Relaxed surfaces of ScCu2Ni3 (R3m)

Miller indices refer to the conventional cell with roughly a = 4.8 Å, c = 11.5 Å. A slab's termination, or an adsorbate's site, needn't be the most stable one. Unless it was free, the lattice is the bulk crystal's, which may come from another functional.

A (0001) slab (6 Cu, 9 Ni and 3 Sc atoms), relaxed in r2SCAN with the first 9 atoms held:
18
Lattice="4.7258 0 0 -2.3629 4.0927 0 0 0 25.047" pbc="T T F"
Cu 0 0 6.577
Cu 2.363 1.364 6.584
Sc 0 2.728 7.286
Ni 1.185 0.684 8.613
Ni 3.541 0.684 8.613
Ni 2.363 2.725 8.613
Cu 0 2.728 10.06
Cu 0 0 10.546
Sc 2.363 1.364 11.054
Ni 0 1.371 12.485
Ni -1.175 3.407 12.485
Ni 1.175 3.407 12.485
Cu 2.363 1.364 13.968
Cu 0 2.728 14.397
Sc 0 0 14.925
Ni 2.363 0.016 16.284
Ni 1.196 2.038 16.284
Ni 3.53 2.038 16.284

A (0001) slab with H added as an adsorbate (18 Cu, 1 H, 27 Ni and 9 Sc atoms), relaxed in r2SCAN with the first 27 atoms held:
55
Lattice="0 8.1854 0 -7.0887 4.0927 0 0 0 25.047" pbc="T T F"
Cu 0 0 6.577
Cu -2.363 1.364 6.584
Cu -2.363 4.093 6.577
Cu -4.726 5.457 6.584
Cu 0 5.457 6.584
Cu -4.726 8.185 6.577
Sc -4.726 2.728 7.286
Sc 0 2.728 7.286
Sc -2.363 6.821 7.286
Ni -1.185 0.684 8.613
Ni -2.363 2.725 8.613
Ni -5.904 4.777 8.613
Ni -3.548 4.777 8.613
Ni -1.178 4.777 8.613
Ni -4.726 6.817 8.613
Ni 0 6.817 8.613
Ni -5.91 8.869 8.613
Ni -3.541 8.869 8.613
Cu -4.726 2.728 10.06
Cu 0 2.728 10.06
Cu -2.363 6.821 10.06
Cu 0 0 10.546
Cu -2.363 4.093 10.546
Cu -4.726 8.185 10.546
Sc -2.363 1.364 11.054
Sc -4.726 5.457 11.054
Sc 0 5.457 11.054
Ni 0 1.371 12.486
Ni -5.902 3.408 12.486
Ni -3.55 3.408 12.486
Ni -1.174 3.407 12.481
Ni -2.363 5.463 12.486
Ni -5.913 7.5 12.485
Ni -3.539 7.5 12.485
Ni -1.189 7.5 12.481
Ni -4.726 9.557 12.483
Cu -4.726 5.455 13.932
Cu -2.364 1.368 13.954
Cu -7.088 9.553 13.954
Cu -4.726 2.733 14.399
Cu -7.086 6.821 14.399
Cu -2.366 6.821 14.399
Sc -7.082 4.098 14.926
Sc -2.37 4.098 14.926
Sc -4.726 8.179 14.924
Ni -1.205 2.054 16.275
Ni -4.726 4.088 16.332
Ni -0.013 4.118 16.27
Ni -1.158 6.147 16.275
Ni -5.916 6.151 16.334
Ni -3.535 6.151 16.334
Ni -2.349 8.211 16.27
Ni -5.917 10.214 16.275
Ni -3.534 10.214 16.275
H -4.726 5.468 17.289

A (0001) slab with N added as an adsorbate (18 Cu, 1 N, 27 Ni and 9 Sc atoms), relaxed in r2SCAN with the first 27 atoms held:
55
Lattice="0 8.1854 0 -7.0887 4.0927 0 0 0 25.047" pbc="T T F"
Cu 0 0 6.577
Cu -2.363 1.364 6.584
Cu -2.363 4.093 6.577
Cu -4.726 5.457 6.584
Cu 0 5.457 6.584
Cu -4.726 8.185 6.577
Sc -4.726 2.728 7.286
Sc 0 2.728 7.286
Sc -2.363 6.821 7.286
Ni -1.185 0.684 8.613
Ni -2.363 2.725 8.613
Ni -5.904 4.777 8.613
Ni -3.548 4.777 8.613
Ni -1.178 4.777 8.613
Ni -4.726 6.817 8.613
Ni 0 6.817 8.613
Ni -5.91 8.869 8.613
Ni -3.541 8.869 8.613
Cu -4.726 2.728 10.06
Cu 0 2.728 10.06
Cu -2.363 6.821 10.06
Cu 0 0 10.546
Cu -2.363 4.093 10.546
Cu -4.726 8.185 10.546
Sc -2.363 1.364 11.054
Sc -4.726 5.457 11.054
Sc 0 5.457 11.054
Ni -0.002 1.369 12.487
Ni -5.895 3.403 12.484
Ni -3.548 3.407 12.487
Ni -1.178 3.407 12.487
Ni -2.363 5.471 12.484
Ni -5.92 7.496 12.484
Ni -3.539 7.502 12.487
Ni -1.186 7.502 12.487
Ni -4.724 9.554 12.487
Cu -2.363 1.364 13.877
Cu -4.726 5.457 13.946
Cu 0 5.457 13.946
Cu -4.701 2.714 14.405
Cu -0.024 2.714 14.405
Cu -2.363 6.849 14.405
Sc -7.084 4.09 14.908
Sc -2.363 4.098 14.908
Sc -4.73 8.183 14.908
Ni -4.732 4.123 16.265
Ni -5.878 6.129 16.265
Ni -3.567 6.119 16.265
Ni -1.159 6.119 16.265
Ni -7.082 8.215 16.265
Ni -5.936 10.222 16.265
Ni -3.598 2.077 16.435
Ni -1.128 2.077 16.435
Ni -2.363 8.123 16.435
N -2.363 1.364 17.405

A (10-11) slab (6 Cu, 9 Ni and 3 Sc atoms), relaxed in r2SCAN with the first 9 atoms held:
18
Lattice="4.727 0 0 -2.3647 4.093 0 0 0 25.0281" pbc="T T F"
Cu -1.235 3.441 6.138
Ni -0.056 1.412 6.309
Ni 1.111 3.435 6.309
Sc 2.324 1.387 7.672
Ni -2.357 4.088 8.136
Cu -0.012 2.735 8.619
Ni 1.194 0.667 10.059
Cu 3.571 0.667 10.059
Ni 2.382 2.725 10.059
Sc 0 2.728 11.529
Ni 2.382 1.353 11.997
Cu -2.338 4.078 12.504
Ni -1.158 2.036 13.927
Cu 1.202 2.034 13.923
Ni 0.02 4.077 13.927
Sc -2.345 4.082 15.362
Ni -0.004 2.731 15.916
Cu 2.397 1.345 16.008

A (10-11) slab with H added as an adsorbate (18 Cu, 1 H, 27 Ni and 9 Sc atoms), relaxed in r2SCAN with the first 27 atoms held:
55
Lattice="-0.0024 8.186 0 -7.0893 -4.093 0 0 0 25.0281" pbc="T T F"
Cu -7.061 1.347 6.527
Cu -2.334 1.347 6.527
Cu -4.698 5.44 6.527
Ni -2.368 -1.362 6.616
Ni -4.733 2.731 6.616
Ni -0.006 2.731 6.616
Sc -4.71 -0.01 7.176
Sc -7.075 4.083 7.176
Sc -2.348 4.083 7.176
Cu -5.89 -2.057 8.611
Ni -7.072 -0.016 8.606
Ni -2.345 -0.016 8.606
Ni -5.886 2.038 8.606
Cu -3.528 2.036 8.611
Ni -1.159 2.038 8.606
Ni -4.709 4.077 8.606
Ni -3.524 6.131 8.606
Cu -1.165 6.129 8.611
Cu -4.699 -0.016 10.059
Cu -7.064 4.077 10.059
Cu -2.337 4.077 10.059
Ni -7.072 1.353 10.529
Ni -2.345 1.353 10.529
Ni -4.71 5.447 10.529
Sc -7.085 -1.367 11.014
Sc -4.723 2.726 11.014
Sc -2.361 6.819 11.014
Ni -4.706 -1.368 12.479
Cu -5.885 0.665 12.473
Ni -3.534 0.664 12.469
Cu -1.155 0.67 12.473
Ni -7.07 2.728 12.469
Ni -2.347 2.725 12.477
Ni -5.896 4.759 12.479
Cu -3.521 4.76 12.478
Ni -1.172 4.762 12.477
Cu -2.389 -1.355 13.898
Cu -4.749 2.747 13.898
Cu -0.015 2.737 13.887
Ni -4.719 -0.002 14.404
Ni -7.086 4.087 14.404
Ni -2.345 4.082 14.41
Sc -4.781 -2.697 14.871
Sc -2.414 1.392 14.857
Sc -0.051 5.487 14.857
Ni -1.275 -0.658 16.208
Ni -6.002 -0.629 16.249
Ni -4.795 1.433 16.208
Ni -0.093 1.418 16.249
Ni -3.648 3.457 16.218
Ni -2.456 5.522 16.218
Cu -3.616 -0.63 16.405
Cu -5.991 3.446 16.405
Cu -1.277 3.465 16.466
H -7.047 -1.389 17.311

A (10-11) slab with H added as an adsorbate (18 Cu, 1 H, 27 Ni and 9 Sc atoms), relaxed in r2SCAN with the first 27 atoms held:
55
Lattice="-0.0024 8.186 0 -7.0893 -4.093 0 0 0 25.0281" pbc="T T F"
Cu -3.597 -0.652 6.138
Cu -5.962 3.441 6.138
Cu -1.235 3.441 6.138
Ni -5.978 -0.658 6.309
Ni -1.251 -0.658 6.309
Ni -4.783 1.412 6.309
Ni -0.056 1.412 6.309
Ni -3.616 3.435 6.309
Ni -2.421 5.505 6.309
Sc -4.766 -2.706 7.672
Sc -2.403 1.387 7.672
Sc -0.041 5.48 7.672
Ni -4.719 -0.005 8.136
Ni -7.084 4.088 8.136
Ni -2.357 4.088 8.136
Cu -2.374 -1.358 8.619
Cu -4.739 2.735 8.619
Cu -0.012 2.735 8.619
Ni -4.707 -1.368 10.059
Cu -5.883 0.667 10.059
Ni -3.533 0.667 10.059
Cu -1.156 0.667 10.059
Ni -7.072 2.725 10.059
Ni -2.345 2.725 10.059
Ni -5.898 4.76 10.059
Cu -3.521 4.76 10.059
Ni -1.171 4.76 10.059
Sc -4.729 2.726 11.516
Sc -0.005 2.731 11.518
Sc -2.361 6.822 11.515
Ni -7.073 1.345 12
Ni -2.343 1.354 11.998
Ni -4.69 5.439 12.003
Cu -4.698 -0.012 12.487
Cu -7.068 4.075 12.504
Cu -2.34 4.081 12.499
Cu -5.905 -2.047 13.867
Ni -2.358 -0.016 13.926
Ni -5.897 2.047 13.92
Cu -3.536 2.046 13.908
Ni -1.172 2.039 13.936
Cu -1.177 6.136 13.913
Ni -4.729 4.082 13.951
Ni -0.004 4.086 13.954
Ni -3.541 6.133 13.966
Sc -4.734 -0.01 15.343
Sc -7.073 -4.069 15.383
Sc -2.35 4.084 15.36
Ni -7.014 -1.43 15.928
Ni -4.729 2.667 15.917
Ni -2.335 6.83 15.925
Cu -4.751 -2.72 16.014
Cu -2.381 1.341 16
Cu -7.077 1.379 16.002
H -6.239 -2.514 16.851

A (10-11) slab with N added as an adsorbate (18 Cu, 1 N, 27 Ni and 9 Sc atoms), relaxed in r2SCAN with the first 27 atoms held:
55
Lattice="-0.0024 8.186 0 -7.0893 -4.093 0 0 0 25.0281" pbc="T T F"
Cu -3.597 -0.652 6.138
Cu -5.962 3.441 6.138
Cu -1.235 3.441 6.138
Ni -5.978 -0.658 6.309
Ni -1.251 -0.658 6.309
Ni -4.783 1.412 6.309
Ni -0.056 1.412 6.309
Ni -3.616 3.435 6.309
Ni -2.421 5.505 6.309
Sc -4.766 -2.706 7.672
Sc -2.403 1.387 7.672
Sc -0.041 5.48 7.672
Ni -4.719 -0.005 8.136
Ni -7.084 4.088 8.136
Ni -2.357 4.088 8.136
Cu -2.374 -1.358 8.619
Cu -4.739 2.735 8.619
Cu -0.012 2.735 8.619
Ni -4.707 -1.368 10.059
Cu -5.883 0.667 10.059
Ni -3.533 0.667 10.059
Cu -1.156 0.667 10.059
Ni -7.072 2.725 10.059
Ni -2.345 2.725 10.059
Ni -5.898 4.76 10.059
Cu -3.521 4.76 10.059
Ni -1.171 4.76 10.059
Sc -4.732 2.736 11.52
Sc -0.002 2.729 11.52
Sc -2.355 6.81 11.529
Ni -2.319 1.363 11.997
Ni -4.711 5.423 12
Ni -0.006 5.455 12.004
Cu -4.688 -0.009 12.416
Cu -7.078 4.081 12.548
Cu -2.335 4.059 12.546
Cu -5.886 -2.071 13.905
Ni -7.053 -0.003 13.908
Ni -2.365 -0.043 13.898
Cu -3.548 2.041 13.887
Ni -5.903 2.068 13.919
Ni -3.506 6.085 13.913
Ni -1.18 2.01 13.965
Ni -4.719 4.074 13.975
Cu -1.166 6.116 13.985
Sc -4.699 -0.024 15.183
Sc -0.12 0.14 15.488
Sc -2.241 3.905 15.471
Ni -2.432 -1.381 15.926
N -1.126 2.039 15.908
Ni -4.769 2.701 15.918
Cu -6.997 1.376 16.02
Cu -4.651 5.449 16.009
Ni -6.721 -1.139 16.095
Cu -2.727 1.161 16.224

A (10-11) slab with N added as an adsorbate (18 Cu, 1 N, 27 Ni and 9 Sc atoms), relaxed in r2SCAN with the first 27 atoms held:
55
Lattice="-0.0024 8.186 0 -7.0893 -4.093 0 0 0 25.0281" pbc="T T F"
Cu -7.061 1.347 6.527
Cu -2.334 1.347 6.527
Cu -4.698 5.44 6.527
Ni -2.368 -1.362 6.616
Ni -4.733 2.731 6.616
Ni -0.006 2.731 6.616
Sc -4.71 -0.01 7.176
Sc -7.075 4.083 7.176
Sc -2.348 4.083 7.176
Cu -5.89 -2.057 8.611
Ni -7.072 -0.016 8.606
Ni -2.345 -0.016 8.606
Ni -5.886 2.038 8.606
Cu -3.528 2.036 8.611
Ni -1.159 2.038 8.606
Ni -4.709 4.077 8.606
Ni -3.524 6.131 8.606
Cu -1.165 6.129 8.611
Cu -4.699 -0.016 10.059
Cu -7.064 4.077 10.059
Cu -2.337 4.077 10.059
Ni -7.072 1.353 10.529
Ni -2.345 1.353 10.529
Ni -4.71 5.447 10.529
Sc -7.085 -1.367 11.014
Sc -4.723 2.726 11.014
Sc -2.361 6.819 11.014
Ni -4.706 -1.372 12.482
Cu -5.882 0.666 12.467
Ni -3.534 0.664 12.476
Cu -1.155 0.667 12.467
Ni -7.07 2.728 12.476
Ni -2.342 2.721 12.475
Ni -5.893 4.761 12.482
Cu -3.515 4.757 12.485
Ni -1.166 4.76 12.475
Cu -2.382 -1.352 13.905
Cu -4.748 2.739 13.905
Cu -0.001 2.729 13.866
Ni -7.085 -4.073 14.401
Ni -4.742 -0.014 14.401
Ni -2.317 4.066 14.408
Sc -4.782 -2.697 14.871
Sc -2.391 1.399 14.857
Sc -0.045 5.463 14.857
Ni -1.264 -0.688 16.197
Ni -4.763 1.438 16.197
Ni -3.656 3.463 16.186
Ni -2.465 5.526 16.186
Ni -5.927 -0.592 16.396
Cu -3.579 -0.622 16.371
Ni -0.088 1.335 16.396
Cu -5.979 3.41 16.371
Cu -1.335 3.499 16.568
N -7.033 -1.397 17.42

A (10-11) slab with N added as an adsorbate (18 Cu, 1 N, 27 Ni and 9 Sc atoms), relaxed in r2SCAN with the first 27 atoms held:
55
Lattice="-0.0024 8.186 0 -7.0893 -4.093 0 0 0 25.0281" pbc="T T F"
Cu -3.597 -0.652 6.138
Cu -5.962 3.441 6.138
Cu -1.235 3.441 6.138
Ni -5.978 -0.658 6.309
Ni -1.251 -0.658 6.309
Ni -4.783 1.412 6.309
Ni -0.056 1.412 6.309
Ni -3.616 3.435 6.309
Ni -2.421 5.505 6.309
Sc -4.766 -2.706 7.672
Sc -2.403 1.387 7.672
Sc -0.041 5.48 7.672
Ni -4.719 -0.005 8.136
Ni -7.084 4.088 8.136
Ni -2.357 4.088 8.136
Cu -2.374 -1.358 8.619
Cu -4.739 2.735 8.619
Cu -0.012 2.735 8.619
Ni -4.707 -1.368 10.059
Cu -5.883 0.667 10.059
Ni -3.533 0.667 10.059
Cu -1.156 0.667 10.059
Ni -7.072 2.725 10.059
Ni -2.345 2.725 10.059
Ni -5.898 4.76 10.059
Cu -3.521 4.76 10.059
Ni -1.171 4.76 10.059
Sc -4.73 2.728 11.516
Sc -0.004 2.724 11.514
Sc -2.358 6.823 11.511
Ni -2.322 1.35 12.006
Ni -7.081 1.365 11.992
Ni -4.709 5.439 12.007
Cu -4.698 -0.015 12.471
Cu -7.07 4.077 12.528
Cu -2.345 4.081 12.496
Cu -5.915 -2.065 13.893
Ni -2.351 -0.029 13.937
Ni -5.9 2.029 13.925
Cu -3.533 2.03 13.889
Ni -4.724 4.061 13.939
Ni -0.011 4.083 13.899
Ni -3.541 6.109 13.923
Cu -1.184 6.118 13.934
Ni -1.176 2.036 13.958
Sc -4.723 0.007 15.312
Sc -2.362 4.06 15.363
Sc -7.075 4.046 15.479
Ni -2.44 -1.393 15.914
Ni -4.689 2.612 15.904
Ni -7.036 -1.277 15.977
Cu -7.066 1.289 15.997
Cu -2.434 1.301 16.007
Cu -4.66 -2.675 16.066
N -6.395 -2.688 16.714

A (10-11) slab (18 Cu, 27 Ni and 9 Sc atoms), relaxed in r2SCAN with the first 27 atoms held:
54
Lattice="-0.0024 8.186 0 -7.0893 -4.093 0 0 0 25.0281" pbc="T T F"
Cu -3.597 -0.652 6.138
Cu -5.962 3.441 6.138
Cu -1.235 3.441 6.138
Ni -5.978 -0.658 6.309
Ni -1.251 -0.658 6.309
Ni -4.783 1.412 6.309
Ni -0.056 1.412 6.309
Ni -3.616 3.435 6.309
Ni -2.421 5.505 6.309
Sc -4.766 -2.706 7.672
Sc -2.403 1.387 7.672
Sc -0.041 5.48 7.672
Ni -4.719 -0.005 8.136
Ni -7.084 4.088 8.136
Ni -2.357 4.088 8.136
Cu -2.374 -1.358 8.619
Cu -4.739 2.735 8.619
Cu -0.012 2.735 8.619
Ni -4.707 -1.368 10.059
Cu -5.883 0.667 10.059
Ni -3.533 0.667 10.059
Cu -1.156 0.667 10.059
Ni -7.072 2.725 10.059
Ni -2.345 2.725 10.059
Ni -5.898 4.76 10.059
Cu -3.521 4.76 10.059
Ni -1.171 4.76 10.059
Sc -7.089 -1.366 11.527
Sc -4.727 2.728 11.528
Sc -2.364 6.821 11.528
Ni -7.072 1.353 11.998
Ni -2.346 1.352 11.998
Ni -4.711 5.445 11.998
Cu -4.701 -0.016 12.504
Cu -7.066 4.077 12.503
Cu -2.34 4.076 12.503
Cu -5.888 -2.057 13.924
Ni -7.07 -0.016 13.927
Ni -2.344 -0.017 13.929
Ni -5.886 2.037 13.928
Cu -3.526 2.035 13.923
Ni -1.158 2.037 13.929
Ni -4.71 4.077 13.928
Ni -3.523 6.128 13.927
Cu -1.164 6.127 13.924
Sc -4.708 -0.01 15.364
Sc -7.075 4.08 15.36
Sc -2.349 4.081 15.361
Ni -2.368 -1.362 15.918
Ni -4.732 2.731 15.917
Ni -0.005 2.732 15.92
Cu -7.061 1.343 16.01
Cu -2.332 1.344 16.009
Cu -4.699 5.436 16.01
